Relaxed crystal structures

La4CuIn12 (Im-3m), relaxed in r2SCAN:
{"group": "Im-3m", "cell": {"a": 9.59}, "sites": [["La", "8c", 0.25, 0.25, 0.25], ["Cu", "2a", 0, 0, 0], ["In", "12d", 0.25, 0, 0.5], ["In", "12e", 0.2821, 0, 0]]}

La2CuIn3 (P6/mmm), relaxed in r2SCAN:
{"group": "P6/mmm", "cell": {"a": 9.665, "c": 3.978}, "sites": [["La", "1a", 0, 0, 0], ["La", "3f", 0.5, 0, 0], ["Cu", "2d", "1/3", "2/3", 0.5], ["In", "6m", 0.1743, 0.3486, 0.5]]}

LiLa2In3 (P6/mmm), relaxed in r2SCAN:
{"group": "P6/mmm", "cell": {"a": 9.986, "c": 3.87}, "sites": [["La", "1a", 0, 0, 0], ["La", "3f", 0.5, 0, 0], ["Li", "2d", "1/3", "2/3", 0.5], ["In", "6m", 0.1713, 0.3426, 0.5]]}

LiLa2In3 (Fmmm), relaxed in r2SCAN:
{"group": "Fmmm", "cell": {"a": 7.845, "b": 9.936, "c": 17.217}, "sites": [["Li", "8i", 0, 0, 0.1682], ["La", "8f", 0.25, 0.25, 0.25], ["La", "8g", 0.2466, 0, 0], ["In", "8i", 0, 0, 0.3305], ["In", "16m", 0, 0.2472, 0.0853]]}

La5In3 (P63/mcm), relaxed in r2SCAN:
{"group": "P6_3/mcm", "cell": {"a": 9.71, "c": 6.791}, "sites": [["La", "4d", "1/3", "2/3", 0], ["La", "6g", 0.2564, 0, 0.25], ["In", "6g", 0.6117, 0, 0.25]]}
